Relaxed point defects in Hf3AlC2 (P63/mmc)

Each is one defect in a periodic cell, named by the atoms that it adds and removes. Nearby atoms may have rearranged, and its site needn't be the most stable one. Unless it was free, the lattice is the bulk crystal's, which may come from another functional.

One interstitial He atom (Al14C28HeHf42), relaxed in r2SCAN with the lattice free:
85
Lattice="6.5682 5.6883 0 1.6421 -8.5324 0 0 0 -19.6583" pbc="T T T"
Hf 1.642 -8.522 -19.644
Hf 3.287 -5.68 -19.644
Hf 1.644 -2.833 -19.638
Hf 4.927 -2.836 -19.644
Hf 3.284 0.007 -19.644
Hf 6.571 0.006 -19.638
Hf 4.924 2.852 -19.638
C 1.643 -4.732 -18.258
C 4.926 -4.732 -18.256
C 3.285 -1.886 -18.256
C 6.57 -1.889 -18.256
C 1.643 0.956 -18.256
C 4.927 0.956 -18.258
C 6.569 3.801 -18.258
Hf 1.644 -6.627 -17.081
Hf 3.285 -3.783 -17.08
Hf 6.569 -3.784 -17.08
Hf 1.642 -0.939 -17.081
Hf 4.928 -0.94 -17.08
Hf 3.285 1.903 -17.081
Hf 6.569 1.904 -17.082
Al 3.289 -5.677 -14.739
Al 1.641 -2.836 -14.739
Al 4.927 -2.836 -14.739
Al 8.207 -2.834 -14.739
Al 3.286 0.004 -14.739
Al 6.57 0.01 -14.739
Al 4.928 2.851 -14.739
Hf 1.644 -6.627 -12.398
Hf 3.285 -3.783 -12.398
Hf 6.569 -3.784 -12.398
Hf 1.642 -0.939 -12.398
Hf 4.928 -0.94 -12.398
Hf 3.285 1.903 -12.398
Hf 6.569 1.904 -12.396
C 1.643 -4.732 -11.221
C 4.926 -4.732 -11.222
C 3.285 -1.886 -11.222
C 6.57 -1.889 -11.222
C 1.643 0.956 -11.222
C 4.927 0.956 -11.221
C 6.569 3.801 -11.221
Hf 1.642 -8.522 -9.834
Hf 3.287 -5.68 -9.834
Hf 1.644 -2.833 -9.841
Hf 4.927 -2.836 -9.834
Hf 3.284 0.007 -9.834
Hf 6.571 0.006 -9.841
Hf 4.924 2.852 -9.841
C 3.29 -3.786 -8.463
C 6.569 -3.778 -8.463
C 4.922 -0.942 -8.463
C 6.569 1.904 -8.472
C 1.658 -6.637 -8.439
C 1.643 -0.922 -8.439
C 3.27 1.896 -8.439
Hf 1.642 -4.719 -7.289
Hf 4.938 -4.727 -7.267
Hf 3.284 -1.9 -7.267
Hf 6.559 -1.881 -7.267
Hf 1.643 0.956 -7.257
Hf 4.939 0.951 -7.289
Hf 6.558 3.793 -7.289
Al 3.26 -5.034 -4.91
Al 7.665 -3.18 -4.91
Al 1.528 -2.765 -4.91
Al 4.927 -2.836 -4.91
Al 3.856 -0.292 -4.91
Al 6.687 0.073 -4.91
He 1.642 0.957 -4.91
Al 4.923 2.718 -4.91
Hf 4.938 -4.727 -2.553
Hf 3.284 -1.9 -2.553
Hf 6.559 -1.881 -2.553
Hf 1.643 0.956 -2.563
Hf 1.642 -4.719 -2.531
Hf 4.939 0.951 -2.531
Hf 6.558 3.793 -2.531
C 1.658 -6.637 -1.381
C 3.29 -3.786 -1.357
C 6.569 -3.778 -1.357
C 1.643 -0.922 -1.381
C 4.922 -0.942 -1.357
C 3.27 1.896 -1.381
C 6.569 1.904 -1.348

One interstitial N atom (Al14C28Hf42N), relaxed in r2SCAN with the lattice free:
85
Lattice="6.5684 5.6884 0 1.6421 -8.5326 0 0 0 -19.5955" pbc="T T T"
C 1.644 -4.743 -18.22
C 4.926 -4.747 -18.219
C 3.284 -1.898 -18.219
C 6.572 -1.9 -18.219
C 1.643 0.944 -18.233
C 4.928 0.943 -18.22
C 6.568 3.788 -18.22
Hf 1.645 -6.642 -17.044
Hf 3.286 -3.8 -17.043
Hf 6.572 -3.793 -17.043
Hf 4.924 -0.951 -17.043
Hf 1.643 -0.949 -17.044
Hf 3.283 1.891 -17.044
Hf 6.569 1.892 -17.041
Al 3.286 -5.698 -14.703
Al 1.644 -2.842 -14.703
Al 4.927 -2.848 -14.703
Al 0.006 0 -14.703
Al 3.279 -0.001 -14.703
Al 6.574 -0.008 -14.703
Al 4.922 2.839 -14.703
Hf 1.645 -6.642 -12.361
Hf 3.286 -3.8 -12.362
Hf 6.572 -3.793 -12.362
Hf 4.924 -0.951 -12.362
Hf 1.643 -0.949 -12.361
Hf 3.283 1.891 -12.361
Hf 6.569 1.892 -12.364
C 1.644 -4.743 -11.185
C 4.926 -4.747 -11.187
C 3.284 -1.898 -11.187
C 6.572 -1.9 -11.187
C 1.643 0.944 -11.172
C 4.928 0.943 -11.185
C 6.568 3.788 -11.185
Hf 3.286 -5.701 -9.787
Hf 1.645 -2.846 -9.805
Hf 4.927 -2.848 -9.808
Hf 0.008 0.002 -9.787
Hf 3.277 0 -9.787
Hf 6.57 -0.006 -9.805
Hf 4.925 2.841 -9.805
C 1.643 -6.639 -8.403
C 3.284 -3.797 -8.427
C 6.571 -3.796 -8.427
C 1.642 -0.953 -8.403
C 4.927 -0.95 -8.427
C 3.287 1.892 -8.403
C 6.569 1.892 -8.423
Hf 1.641 -4.738 -7.246
Hf 4.928 -4.737 -7.25
Hf 3.291 -1.903 -7.25
Hf 6.563 -1.903 -7.25
Hf 4.934 0.943 -7.246
Hf 6.565 3.783 -7.246
Hf 1.643 0.944 -7.106
Al 3.272 -5.608 -4.905
Al 1.655 -2.778 -4.905
Al 4.927 -2.848 -4.905
Al 3.365 -0.034 -4.905
Al 6.624 -0.049 -4.905
N 1.643 0.944 -4.905
Al 4.861 2.815 -4.905
Al 6.503 5.631 -4.905
Hf 1.643 0.944 -2.703
Hf 1.641 -4.738 -2.563
Hf 4.928 -4.737 -2.56
Hf 3.291 -1.903 -2.56
Hf 6.563 -1.903 -2.56
Hf 4.934 0.943 -2.563
Hf 6.565 3.783 -2.563
C 1.643 -6.639 -1.407
C 3.284 -3.797 -1.383
C 6.571 -3.796 -1.383
C 1.642 -0.953 -1.407
C 4.927 -0.95 -1.383
C 3.287 1.892 -1.407
C 6.569 1.892 -1.387
Hf 3.286 -5.701 -0.023
Hf 1.645 -2.846 -0.005
Hf 4.927 -2.848 -0.002
Hf 0.008 0.002 -0.023
Hf 3.277 0 -0.023
Hf 6.57 -0.006 -0.005
Hf 4.925 2.841 -0.005

One interstitial H atom (Al14C28HHf42), relaxed in r2SCAN with the lattice free:
85
Lattice="6.5633 5.684 0 1.6408 -8.526 0 0 0 -19.6005" pbc="T T T"
C 1.644 -4.737 -18.23
C 4.925 -4.738 -18.228
C 3.284 -1.895 -18.228
C 6.567 -1.896 -18.228
C 1.644 0.947 -18.234
C 4.925 0.946 -18.23
C 6.565 3.789 -18.23
Hf 1.645 -6.632 -17.053
Hf 3.284 -3.792 -17.051
Hf 6.568 -3.789 -17.051
Hf 1.643 -0.947 -17.053
Hf 4.924 -0.947 -17.051
Hf 3.284 1.893 -17.053
Hf 6.566 1.894 -17.052
Al 3.285 -5.688 -14.71
Al 1.642 -2.84 -14.71
Al 4.925 -2.843 -14.71
Al 0.005 0.002 -14.71
Al 3.281 0 -14.71
Al 6.569 -0.001 -14.71
Al 4.924 2.839 -14.71
Hf 1.645 -6.632 -12.366
Hf 3.284 -3.792 -12.368
Hf 6.568 -3.789 -12.368
Hf 1.643 -0.947 -12.366
Hf 4.924 -0.947 -12.368
Hf 3.284 1.893 -12.366
Hf 6.566 1.894 -12.368
C 1.644 -4.737 -11.189
C 4.925 -4.738 -11.192
C 3.284 -1.894 -11.192
C 6.567 -1.896 -11.192
C 1.644 0.947 -11.185
C 4.925 0.946 -11.189
C 6.565 3.789 -11.19
Hf 3.285 -5.691 -9.798
Hf 1.644 -2.84 -9.81
Hf 4.925 -2.843 -9.81
Hf 0.007 0.003 -9.798
Hf 3.279 0.002 -9.798
Hf 6.568 -0.002 -9.81
Hf 4.923 2.84 -9.81
C 1.654 -6.638 -8.407
C 3.286 -3.794 -8.432
C 6.569 -3.787 -8.432
C 1.643 -0.936 -8.407
C 4.921 -0.947 -8.432
C 3.274 1.888 -8.407
C 6.566 1.894 -8.434
Hf 1.641 -4.73 -7.253
Hf 4.933 0.945 -7.253
Hf 6.561 3.783 -7.253
Hf 4.932 -4.733 -7.249
Hf 3.285 -1.904 -7.249
Hf 6.559 -1.892 -7.249
Hf 1.644 0.947 -7.165
Al 3.286 -5.419 -4.91
Al 7.976 -2.974 -4.91
Al 1.612 -2.817 -4.91
Al 4.925 -2.843 -4.91
Al 3.514 -0.135 -4.91
Al 6.604 0.014 -4.91
H 1.644 0.947 -4.91
Al 4.919 2.801 -4.91
Hf 1.644 0.947 -2.654
Hf 1.641 -4.73 -2.566
Hf 4.932 -4.733 -2.57
Hf 3.285 -1.904 -2.57
Hf 6.559 -1.892 -2.57
Hf 4.933 0.945 -2.566
Hf 6.561 3.783 -2.566
C 1.654 -6.638 -1.413
C 3.286 -3.794 -1.387
C 6.569 -3.787 -1.387
C 1.643 -0.936 -1.413
C 4.921 -0.947 -1.387
C 3.274 1.888 -1.413
C 6.566 1.894 -1.385
Hf 3.285 -5.691 -0.021
Hf 1.644 -2.84 -0.01
Hf 4.925 -2.843 -0.009
Hf 0.007 0.003 -0.021
Hf 3.279 0.002 -0.021
Hf 6.568 -0.002 -0.01
Hf 4.923 2.84 -0.01

One interstitial F atom (Al14C28FHf42), relaxed in r2SCAN with the lattice free:
85
Lattice="6.5698 5.6895 0 1.6424 -8.5343 0 0 0 -19.6159" pbc="T T T"
C 1.636 -4.735 -18.243
C 4.918 -4.737 -18.239
C 3.277 -1.889 -18.239
C 6.564 -1.892 -18.239
C 1.635 0.954 -18.246
C 4.919 0.952 -18.243
C 6.561 3.799 -18.243
Hf 1.637 -6.632 -17.066
Hf 3.277 -3.789 -17.064
Hf 6.563 -3.787 -17.064
Hf 1.633 -0.942 -17.066
Hf 4.919 -0.942 -17.064
Hf 3.277 1.9 -17.066
Hf 6.562 1.902 -17.065
Al 3.282 -5.684 -14.725
Al 1.632 -2.84 -14.725
Al 4.92 -2.839 -14.725
Al 8.202 -2.836 -14.725
Al 3.275 0.001 -14.725
Al 6.563 0.008 -14.725
Al 4.921 2.848 -14.725
Hf 1.637 -6.632 -12.384
Hf 3.277 -3.789 -12.386
Hf 6.563 -3.787 -12.386
Hf 1.633 -0.942 -12.384
Hf 4.919 -0.942 -12.386
Hf 3.277 1.9 -12.384
Hf 6.562 1.902 -12.385
C 1.636 -4.735 -11.207
C 4.918 -4.737 -11.211
C 3.277 -1.889 -11.211
C 6.564 -1.892 -11.211
C 1.635 0.954 -11.203
C 4.919 0.952 -11.207
C 6.561 3.799 -11.207
Hf 3.279 -5.69 -9.813
Hf 1.635 -2.836 -9.83
Hf 4.92 -2.839 -9.828
Hf 8.208 -2.835 -9.813
Hf 3.271 0.007 -9.813
Hf 6.565 0.003 -9.83
Hf 4.916 2.849 -9.83
C 3.28 -3.791 -8.458
C 6.564 -3.783 -8.458
C 4.915 -0.944 -8.458
C 6.562 1.902 -8.462
C 1.651 -6.642 -8.416
C 1.635 -0.924 -8.416
C 3.261 1.892 -8.416
Hf 1.633 -4.721 -7.28
Hf 4.928 -4.726 -7.266
Hf 3.282 -1.903 -7.267
Hf 6.549 -1.889 -7.267
Hf 4.933 0.947 -7.281
Hf 6.549 3.79 -7.281
Hf 1.635 0.954 -7.163
Al 3.259 -5.148 -4.917
Al 7.749 -3.122 -4.917
Al 1.565 -2.758 -4.917
Al 4.919 -2.838 -4.917
Al 3.745 -0.245 -4.917
Al 6.666 0.024 -4.917
F 1.639 0.952 -4.917
Al 4.884 2.75 -4.917
Hf 1.635 0.954 -2.671
Hf 1.633 -4.721 -2.553
Hf 4.928 -4.726 -2.567
Hf 3.282 -1.903 -2.567
Hf 6.549 -1.889 -2.567
Hf 4.933 0.947 -2.553
Hf 6.549 3.79 -2.553
C 1.651 -6.642 -1.418
C 3.28 -3.791 -1.376
C 6.564 -3.783 -1.376
C 1.635 -0.924 -1.418
C 4.915 -0.944 -1.376
C 3.261 1.892 -1.418
C 6.562 1.902 -1.372
Hf 3.279 -5.69 -0.021
Hf 1.635 -2.836 -0.004
Hf 4.92 -2.839 -0.005
Hf 8.208 -2.835 -0.021
Hf 3.271 0.007 -0.021
Hf 6.565 0.003 -0.004
Hf 4.916 2.849 -0.004

One interstitial P atom (Al14C28Hf42P), relaxed in r2SCAN with the lattice free:
85
Lattice="6.5703 5.6901 0 1.6426 -8.5351 0 0 0 -19.5665" pbc="T T T"
C 1.641 -4.752 -18.209
C 4.924 -4.754 -18.204
C 3.284 -1.906 -18.202
C 6.571 -1.905 -18.209
C 1.641 0.941 -18.209
C 4.931 0.939 -18.204
C 6.568 3.788 -18.204
Hf 1.642 -6.647 -17.033
Hf 3.287 -3.803 -17.031
Hf 6.57 -3.799 -17.028
Hf 1.639 -0.959 -17.031
Hf 4.926 -0.954 -17.031
Hf 3.281 1.887 -17.028
Hf 6.572 1.885 -17.028
Al 3.288 -5.701 -14.691
Al 1.646 -2.853 -14.691
Al 4.924 -2.85 -14.691
Al 3.283 -0.013 -14.691
Al 6.57 -0.005 -14.691
Al 4.927 2.836 -14.691
Al 6.566 5.68 -14.691
Hf 3.287 -3.803 -12.351
Hf 6.57 -3.799 -12.354
Hf 1.639 -0.959 -12.351
Hf 4.926 -0.954 -12.351
Hf 3.281 1.887 -12.354
Hf 6.572 1.885 -12.354
Hf 1.642 -6.647 -12.35
C 1.641 -4.752 -11.173
C 4.924 -4.754 -11.179
C 3.284 -1.906 -11.181
C 6.571 -1.905 -11.173
C 1.641 0.941 -11.173
C 4.931 0.939 -11.179
C 6.568 3.788 -11.179
Hf 3.277 -5.701 -9.777
Hf 1.647 -2.866 -9.789
Hf 4.935 -2.843 -9.789
Hf 0.001 -0.001 -9.777
Hf 3.271 -0.008 -9.789
Hf 6.575 -0.014 -9.777
Hf 4.927 2.836 -9.812
C 1.642 -6.647 -8.385
C 3.279 -3.806 -8.416
C 6.583 -3.781 -8.425
C 1.641 -0.95 -8.416
C 4.933 -0.96 -8.416
C 3.26 1.889 -8.425
C 6.581 1.866 -8.425
Hf 4.955 -4.731 -7.279
Hf 3.284 -1.906 -7.252
Hf 4.896 0.954 -7.279
Hf 6.572 3.751 -7.279
Hf 1.651 -4.768 -7.15
Hf 6.58 -1.889 -7.15
Hf 1.622 0.94 -7.15
P 1.642 -6.647 -4.908
Al 3.786 -5.601 -4.908
Al 4.759 -2.917 -4.908
Al 1.672 -2.677 -4.908
Al 3.423 -0.123 -4.908
Al 6.234 0.377 -4.908
Al 4.927 2.836 -4.908
Al 6.403 5.198 -4.908
Hf 1.651 -4.768 -2.666
Hf 6.58 -1.889 -2.666
Hf 1.622 0.94 -2.666
Hf 3.284 -1.906 -2.564
Hf 4.955 -4.731 -2.537
Hf 4.896 0.954 -2.537
Hf 6.572 3.751 -2.537
C 1.642 -6.647 -1.431
C 3.279 -3.806 -1.4
C 6.583 -3.781 -1.391
C 1.641 -0.95 -1.4
C 4.933 -0.96 -1.4
C 3.26 1.889 -1.391
C 6.581 1.866 -1.391
Hf 3.277 -5.701 -0.039
Hf 1.647 -2.866 -0.027
Hf 4.935 -2.843 -0.027
Hf 0.001 -0.001 -0.039
Hf 3.271 -0.008 -0.027
Hf 6.575 -0.014 -0.039
Hf 4.927 2.836 -0.004
